Relaxed point defects in HgBe7Te8 (P3m1)

Each is one defect in a periodic cell, named by the atoms that it adds and removes. Nearby atoms may have rearranged, and its site needn't be the most stable one. Unless it was free, the lattice is the bulk crystal's, which may come from another functional.

One interstitial H atom (Be21HHg3Te24, charge +1), loosely relaxed in r2SCAN+rVV10:
49
Lattice="8.1029 0 -6.6901 -4.0515 7.0174 -6.6901 4.0515 7.0174 6.6901" pbc="T T T"
Hg 4.064 7.017 -13.247
Te 4.106 7.008 -10.541
Te 1.869 5.727 -7.598
Te 6.245 5.724 -7.601
Te 4.048 9.552 -7.594
Be 2.066 3.491 -6.691
Be 6.073 3.486 -6.706
Be 0.013 6.986 -6.697
Be 1.983 10.437 -6.67
Be 6.094 10.49 -6.689
Hg 4.052 6.992 -6.57
Te 8.18 7.013 -4.253
Te 2.081 3.494 -4.231
Te 6.11 3.468 -4.244
Te 0.05 7.013 -4.233
Te 2.055 10.496 -4.221
Te 6.133 10.511 -4.226
Te 4.127 6.998 -3.846
Be 6.222 5.778 -3.452
Be 4.089 2.33 -3.364
Be 8.151 2.386 -3.352
Be 2.035 5.812 -3.383
Be 0.038 9.335 -3.359
Be 8.148 9.344 -3.375
Be 4.108 9.397 -3.372
Be 2.171 12.799 -3.356
Be 0.051 2.418 -3.323
Be -1.921 5.807 -3.35
Be 10.122 5.793 -3.317
Be 6.088 12.821 -3.341
Te 1.842 5.668 -0.951
Te 6.388 5.652 -0.971
Te 4.048 2.301 -0.878
Te 0.006 2.538 -0.892
Te 9.973 5.722 -0.889
H 4.987 6.604 -0.853
Te 0.011 9.326 -0.878
Te 8.116 9.331 -0.887
Te 4.073 9.596 -0.928
Te 2.204 12.749 -0.914
Be 2.045 3.456 0.017
Be 0.001 6.982 -0.035
Be 8.164 7.042 0.02
Be 2.013 10.523 -0.01
Hg 3.546 7.274 0.358
Te 2.083 3.494 2.474
Te 8.165 7.016 2.47
Te 2.061 10.511 2.465
Te 4.122 7.005 2.928

One interstitial H atom (Be21HHg3Te24, charge -1), loosely relaxed in r2SCAN+rVV10:
49
Lattice="8.1029 0 -6.6901 -4.0515 7.0174 -6.6901 4.0515 7.0174 6.6901" pbc="T T T"
Te 3.97 7.096 -10.629
Be 6.188 6.77 -9.744
H 6.234 8.102 -9.211
Te 4.029 9.554 -7.655
Te 1.875 5.726 -7.645
Te 6.263 5.738 -7.583
Be 6.047 3.472 -6.762
Be 0.003 6.998 -6.787
Be 8.1 6.997 -6.653
Be 2.053 10.526 -6.677
Be 6.075 10.481 -6.711
Hg -3.994 6.978 -6.65
Hg 4.056 7.021 -6.587
Te 2.031 3.489 -4.261
Te 5.996 3.559 -4.281
Te 0.135 6.981 -4.348
Te 2.063 10.549 -4.263
Te 6.125 10.509 -4.255
Te 8.136 6.992 -4.213
Te 4.073 7.051 -3.873
Be 4.042 2.346 -3.397
Be 7.991 2.466 -3.425
Be 2.027 5.793 -3.356
Be 6.137 5.843 -3.374
Be 10.117 5.792 -3.353
Be 8.175 9.345 -3.435
Be 4.054 9.48 -3.405
Be 2.14 12.798 -3.419
Be 6.03 12.818 -3.389
Be -0.766 8.832 -3.065
Te -0.025 2.516 -0.963
Te 2.228 12.708 -0.966
Te 4.053 2.329 -0.908
Te 1.848 5.73 -0.925
Te 6.263 5.722 -0.945
Te 9.98 5.715 -0.923
Te 8.098 9.33 -0.928
Te 4.061 9.539 -0.949
Te 0.015 9.322 -0.82
Be 2.009 3.471 -0.06
Be 8.116 6.999 -0.048
Be 2.048 10.471 0.009
Be 6.079 10.5 -0.046
Hg 4.061 6.994 0.091
Te 1.965 3.496 2.415
Te 8.132 7.047 2.422
Te 2.023 10.503 2.43
Te 4.092 6.988 2.809
Be 4.006 9.403 3.27

One interstitial H atom (Be42HHg6Te48, atomic moments summing to 0.5 μB), relaxed in r2SCAN+rVV10:
97
Lattice="0 0 13.3802 12.1544 7.0174 0 0 14.0347 0" pbc="T T T"
Hg 4.032 7.012 0.083
Hg 12.136 7.014 0.089
Hg 8.093 14.026 0.13
Te 2.04 3.499 2.431
Te 0.037 7.038 2.388
Te 8.108 7.019 2.429
Te 2.025 10.518 2.428
Te 6.091 10.511 2.43
Te 10.129 10.481 2.385
Te 4.055 14.045 2.437
Te 6.071 17.532 2.427
Te 10.145 17.533 2.433
Te 4.062 7.011 2.803
Te 0.005 14.024 2.807
Te 8.135 14.012 2.855
Be 10.257 12.785 3.2
Be 0.003 2.388 3.303
Be 1.982 5.813 3.304
Be 6.135 5.808 3.312
Be 8.103 9.347 3.285
Be 0.005 9.357 3.288
Be 4.052 9.412 3.314
Be 2.083 12.826 3.314
Be 6.02 12.825 3.307
Be 4.054 16.372 3.298
Be 8.103 16.435 3.308
Be 10.076 19.844 3.315
Te 10.561 12.61 5.591
Te 0.015 2.512 5.744
Te 1.884 5.745 5.746
Te 9.948 5.745 5.749
Te 6.239 5.772 5.747
Te 4.043 9.552 5.748
Te 5.817 12.724 5.724
Te 2.176 12.761 5.748
Te 8.095 16.666 5.725
Te -0.001 9.36 5.779
Te 8.099 9.353 5.777
H 9.003 13.533 5.84
Te 4.053 16.372 5.787
Be 2.037 3.501 6.643
Be 6.066 3.546 6.644
Be 0.048 7.042 6.639
Be 8.102 7.017 6.645
Be 2.03 10.529 6.647
Be 6.072 10.513 6.649
Be 10.13 10.471 6.642
Be 4.016 14.03 6.648
Be 10.137 17.549 6.655
Hg 4.058 7.03 6.787
Hg 12.145 21.041 6.784
Hg 7.767 14.228 6.944
Te 2.039 3.497 9.116
Te 6.072 3.513 9.12
Te 8.1 7.026 9.12
Te 2.019 10.523 9.12
Te 6.084 10.524 9.121
Te 10.12 10.522 9.11
Te 4.045 14.041 9.127
Te 12.152 14.046 9.107
Te 10.133 17.535 9.127
Te 4.045 7.021 9.505
Te 12.148 21.047 9.506
Te 8.084 14.042 9.597
Be 0.002 2.395 9.994
Be 1.969 5.81 9.991
Be 6.123 5.822 10.009
Be 10.068 5.815 10.005
Be 0.001 9.361 9.979
Be 4.048 9.418 10.007
Be 8.097 9.353 9.977
Be 2.07 12.834 10.012
Be 6 12.824 10.037
Be 10.185 12.831 9.992
Be 4.055 16.373 9.984
Be 8.096 16.452 10.04
Te 0.012 2.53 12.428
Te 1.847 5.732 12.426
Te 6.241 5.758 12.445
Te 4.055 9.553 12.444
Te 2.19 12.775 12.448
Te 10.292 12.774 12.436
Te 9.944 19.773 12.442
Te 0.008 9.362 12.465
Te 8.105 9.354 12.462
Te 5.891 12.757 12.473
Te 4.058 16.374 12.473
Te 8.109 16.57 12.474
Be 2.035 3.498 13.336
Be 6.078 3.517 13.341
Be 0.01 7.026 13.306
Be 8.101 7.021 13.337
Be 2.032 10.531 13.336
Be 6.085 10.512 13.343
Be 10.137 10.516 13.304
Be 4.042 14.043 13.349
Be 10.143 17.539 13.345
